Relaxed structures: P63/mmc C(0001) on P-1 CaGe2O5(10-1)

15 cells of C(0001) on 2 of CaGe2O5(10-1), with [11-20] along [111]; the film is strained by +2.0% and −2.3% in the plane and +0.1% along its normal. The learned potential PET-MAD placed the film on the substrate, for up to three pairs of terminations. DFT then relaxed up to 6 Å on each side of the interface, with the rest of the substrate held and the rest of the film rigid, and the same atoms of each slab alone.

The interface (C120Ca16Ge32O80), relaxed in r2SCAN+rVV10:
248
Lattice="2.1756 7.0681 0 -11.0514 0 0 0 0 44.8" pbc="T T F"
O -10.273 1.974 6.659
O -4.748 1.974 6.659
O -7.835 0.738 6.862
O -2.309 0.738 6.862
Ca -5.684 3.921 7.18
Ca -0.159 3.921 7.18
Ge -8.792 1.95 7.64
Ge -3.266 1.95 7.64
Ca -5.926 0.457 7.878
Ca -0.4 0.457 7.878
O -9.317 3.626 8.258
O -3.791 3.626 8.258
O -6.898 2.581 8.43
O -1.372 2.581 8.43
O -5.133 5.723 8.796
O 0.393 5.723 8.796
O -7.959 5.636 8.899
O -2.434 5.636 8.899
O -9.219 1.094 9.236
O -3.694 1.094 9.236
Ge -6.561 6.472 9.518
Ge -1.036 6.472 9.518
Ge -9.347 4.631 9.799
Ge -3.821 4.631 9.799
Ge -6.7 2.732 10.154
Ge -1.174 2.732 10.154
O -5.247 3.61 10.607
O 0.278 3.61 10.607
O -6.378 1.099 10.717
O -0.852 1.099 10.717
O -8.111 3.534 10.805
O -2.585 3.534 10.805
O -3.797 5.671 11.288
O 1.728 5.671 11.288
O -6.394 6.535 11.257
O -0.869 6.535 11.257
Ca -9.641 1.787 11.627
Ca -4.116 1.787 11.627
Ge -4.757 6.966 12.139
Ge 0.769 6.966 12.139
Ca -7.563 5.08 12.642
Ca -2.037 5.08 12.642
O -10.795 0.261 13.028
O -5.269 0.261 13.028
O -7.866 1.227 12.958
O -2.34 1.227 12.958
O -9.059 3.397 13.472
O -3.534 3.397 13.472
O -6.378 3.24 13.613
O -0.852 3.24 13.613
O -5.345 5.789 13.599
O 0.18 5.789 13.599
Ge -4.971 4.145 14.131
Ge 0.554 4.145 14.131
Ge -7.815 2.271 14.452
Ge -2.289 2.271 14.452
Ge -10.658 0.397 14.772
Ge -5.132 0.397 14.772
O -9.251 1.302 15.29
O -3.726 1.302 15.29
O -8.108 5.821 15.304
O -2.583 5.821 15.304
O -6.57 1.145 15.431
O -1.044 1.145 15.431
O -7.764 3.316 15.945
O -2.238 3.316 15.945
O -4.835 4.282 15.875
O 0.691 4.282 15.875
Ca -5.891 6.531 16.261
Ca -0.365 6.531 16.261
Ge -8.697 4.644 16.764
Ge -3.171 4.644 16.764
Ca -5.977 2.757 17.267
Ca -0.452 2.757 17.267
O -4.105 5.973 17.583
O 1.421 5.973 17.583
O -7.034 5.007 17.653
O -1.508 5.007 17.653
O -7.474 1.075 18.097
O -1.948 1.075 18.097
O -10.318 0.918 18.238
O -4.792 0.918 18.238
O -9.286 3.467 18.224
O -3.76 3.467 18.224
Ge -8.911 1.823 18.756
Ge -3.386 1.823 18.756
Ge -4.053 7.017 19.077
Ge 1.472 7.017 19.077
Ge -6.923 5.158 19.391
Ge -1.398 5.159 19.392
O -6.543 3.497 19.877
O -1.019 3.498 19.874
O -5.514 6.044 19.939
O 0.013 6.043 19.94
O -8.364 5.857 20.081
O -2.838 5.859 20.082
O -8.791 1.97 20.485
O -3.264 1.971 20.486
O -6.096 1.001 20.553
O -0.57 1.002 20.551
Ca -4.35 4.139 20.773
Ca 1.178 4.131 20.761
Ge -7.1 2.322 21.318
Ge -1.572 2.322 21.317
Ca -9.804 0.329 22.1
Ca -4.272 0.333 22.113
O -8.053 3.815 22.085
O -2.529 3.805 22.088
O -5.567 2.815 22.324
O -0.041 2.817 22.326
O -7.729 1.216 22.62
O -2.191 1.208 22.616
O -9.162 5.877 23.23
O -3.632 5.867 23.222
Ge -8.474 4.281 23.732
Ge -2.955 4.269 23.734
Ge -7.103 0.004 23.784
Ge -1.577 0.014 23.807
O -6.41 6.276 23.956
O -0.89 6.312 24.016
Ge -5.783 2.819 24.095
Ge -0.254 2.836 24.096
O -5.894 1.102 24.555
O -0.374 1.126 24.565
O -9.777 3.487 24.62
O -4.252 3.464 24.622
O -7.14 3.721 24.724
O -1.615 3.732 24.727
C -3.687 0.368 27.64
C -2.541 6.485 27.648
C -0.005 0.362 27.68
C -8.7 0.831 27.683
C -1.332 0.841 27.671
C -10.027 1.309 27.685
C -6.348 1.304 27.679
C -7.675 1.784 27.691
C -3.99 1.773 27.653
C -1.635 2.245 27.664
C -5.318 2.253 27.668
C -2.962 2.724 27.659
C 0.721 2.714 27.69
C -7.978 3.188 27.706
C -0.605 3.195 27.673
C -9.304 3.667 27.697
C -5.623 3.658 27.681
C -6.95 4.138 27.702
C -3.265 4.13 27.655
C -4.593 4.609 27.667
C -0.906 4.6 27.663
C -2.234 5.08 27.651
C 1.446 5.072 27.679
C -7.25 5.543 27.688
C 0.118 5.553 27.658
C -8.577 6.025 27.684
C -4.895 6.015 27.663
C -6.223 6.494 27.676
C -3.868 6.968 27.66
C -0.183 6.958 27.652
C -7.296 0.428 31.048
C -3.616 0.418 31.042
C -4.943 0.901 31.044
C -1.26 0.892 31.046
C -2.588 1.37 31.043
C -7.6 1.832 31.049
C -0.23 1.842 31.047
C -5.246 2.306 31.046
C -6.574 2.785 31.05
C -2.889 2.776 31.043
C -0.532 3.247 31.046
C -4.216 3.256 31.043
C -1.859 3.726 31.042
C 0.495 4.199 31.049
C -4.519 4.66 31.046
C -5.846 5.139 31.049
C -2.164 5.131 31.042
C -3.491 5.61 31.044
C 0.191 5.603 31.044
C -1.136 6.082 31.043
C -6.148 6.544 31.05
C 1.219 6.554 31.047
C -7.475 7.024 31.049
C -3.793 7.015 31.045
C -9.954 1.361 31.05
C -8.927 2.313 31.053
C -9.231 3.717 31.051
C -6.876 4.191 31.052
C -8.204 4.669 31.053
C -8.505 6.075 31.051
C -3.674 0.38 34.392
C 0.009 0.373 34.392
C -8.687 0.844 34.392
C -1.318 0.852 34.392
C -10.014 1.323 34.392
C -6.332 1.315 34.392
C -7.659 1.794 34.392
C -3.977 1.786 34.392
C -5.304 2.265 34.392
C -1.621 2.258 34.392
C -2.948 2.736 34.392
C 0.734 2.729 34.392
C -7.962 3.2 34.392
C -0.593 3.208 34.392
C -9.289 3.679 34.392
C -5.607 3.671 34.392
C -6.934 4.15 34.392
C -3.251 4.143 34.392
C -4.578 4.621 34.392
C -0.896 4.614 34.392
C -2.223 5.092 34.392
C 1.459 5.085 34.392
C -7.237 5.556 34.392
C 0.132 5.564 34.392
C -8.564 6.035 34.392
C -4.882 6.027 34.392
C -6.209 6.506 34.392
C -2.526 6.498 34.392
C -3.853 6.977 34.392
C -0.171 6.97 34.392
C -7.36 0.428 37.914
C -3.677 0.419 37.915
C -5.005 0.899 37.914
C -1.322 0.891 37.915
C -10.018 1.362 37.915
C -2.649 1.37 37.914
C -7.662 1.833 37.915
C -0.294 1.841 37.914
C -8.99 2.312 37.914
C -5.307 2.304 37.915
C -6.635 2.784 37.914
C -2.952 2.776 37.915
C -0.597 3.247 37.915
C -4.279 3.255 37.914
C -9.293 3.718 37.915
C -1.924 3.726 37.914
C -6.937 4.189 37.915
C 0.431 4.197 37.914
C -8.265 4.668 37.914
C -4.582 4.66 37.915
C -5.909 5.14 37.914
C -2.227 5.131 37.915
C -3.554 5.611 37.914
C 0.129 5.603 37.915
C -8.567 6.074 37.915
C -1.199 6.082 37.914
C -6.212 6.545 37.915
C 1.156 6.553 37.914
C -7.54 7.024 37.914
C -3.857 7.016 37.915

The strained slab of P63/mmc C(0001) alone (C120), relaxed in r2SCAN+rVV10:
120
Lattice="2.1756 7.0681 0 -11.0514 0 0 0 0 24" pbc="T T F"
C -3.595 0.408 7.016
C 0.088 0.4 7.016
C -8.606 0.869 7.016
C -1.24 0.877 7.016
C -9.933 1.349 7.016
C -6.253 1.341 7.015
C -7.58 1.821 7.016
C -3.896 1.814 7.015
C -5.224 2.292 7.017
C -1.542 2.283 7.016
C -2.869 2.765 7.016
C 0.813 2.754 7.015
C -7.882 3.226 7.015
C -0.514 3.235 7.016
C -9.209 3.704 7.016
C -5.529 3.696 7.015
C -6.855 4.178 7.016
C -3.174 4.17 7.016
C -4.502 4.647 7.016
C -0.816 4.64 7.015
C -2.144 5.117 7.016
C 1.54 5.11 7.015
C -7.158 5.583 7.016
C 0.213 5.59 7.016
C -8.486 6.062 7.015
C -4.8 6.053 7.016
C -6.128 6.532 7.015
C -2.445 6.522 7.015
C -3.772 7.005 7.016
C -0.093 6.994 7.016
C -9.554 0.001 10.377
C -7.202 0.471 10.376
C -3.522 0.458 10.376
C -4.849 0.937 10.375
C -1.169 0.93 10.376
C -9.864 1.404 10.376
C -2.495 1.41 10.375
C -7.505 1.876 10.377
C -0.141 1.881 10.376
C -5.148 2.344 10.377
C -8.834 2.352 10.378
C -6.475 2.825 10.377
C -2.791 2.817 10.377
C -4.119 3.295 10.377
C -0.438 3.286 10.375
C -9.137 3.757 10.375
C -1.764 3.768 10.377
C -6.784 4.229 10.376
C 0.588 4.239 10.376
C -8.111 4.71 10.375
C -4.428 4.699 10.376
C -5.755 5.179 10.376
C -2.072 5.172 10.376
C -3.4 5.65 10.377
C 0.288 5.646 10.377
C -8.406 6.117 10.377
C -1.041 6.121 10.377
C -6.052 6.585 10.375
C 1.317 6.595 10.377
C -3.701 7.055 10.376
C -3.573 0.414 13.734
C 0.11 0.407 13.734
C -8.586 0.878 13.734
C -1.217 0.886 13.734
C -6.231 1.349 13.734
C -9.914 1.357 13.734
C -7.558 1.828 13.734
C -3.876 1.821 13.734
C -5.203 2.299 13.734
C -1.521 2.292 13.734
C -2.848 2.771 13.734
C 0.835 2.763 13.734
C -7.861 3.234 13.734
C -0.492 3.242 13.734
C -9.188 3.713 13.734
C -5.506 3.705 13.734
C -6.833 4.184 13.734
C -3.151 4.177 13.734
C -0.795 4.648 13.734
C -4.478 4.655 13.734
C -2.122 5.127 13.734
C 1.56 5.119 13.734
C -7.136 5.59 13.734
C 0.233 5.598 13.734
C -8.463 6.069 13.734
C -4.781 6.061 13.734
C -6.108 6.54 13.734
C -2.425 6.533 13.734
C -3.752 7.011 13.734
C -0.07 7.004 13.734
C -7.259 0.462 17.257
C -3.576 0.454 17.258
C -4.904 0.933 17.257
C -1.221 0.925 17.258
C -9.917 1.396 17.258
C -2.548 1.404 17.257
C -7.562 1.867 17.258
C -0.193 1.875 17.257
C -8.889 2.347 17.257
C -5.206 2.338 17.258
C -6.534 2.818 17.257
C -2.851 2.81 17.258
C -4.178 3.289 17.257
C -0.496 3.281 17.258
C -9.192 3.752 17.258
C -1.823 3.76 17.257
C -6.837 4.223 17.258
C 0.532 4.231 17.257
C -8.164 4.703 17.257
C -4.481 4.694 17.258
C -5.809 5.174 17.257
C -2.126 5.166 17.258
C -3.453 5.645 17.257
C 0.229 5.637 17.258
C -8.467 6.108 17.258
C -1.098 6.116 17.257
C -6.111 6.579 17.258
C 1.257 6.587 17.257
C -7.439 7.059 17.257
C -3.756 7.05 17.258
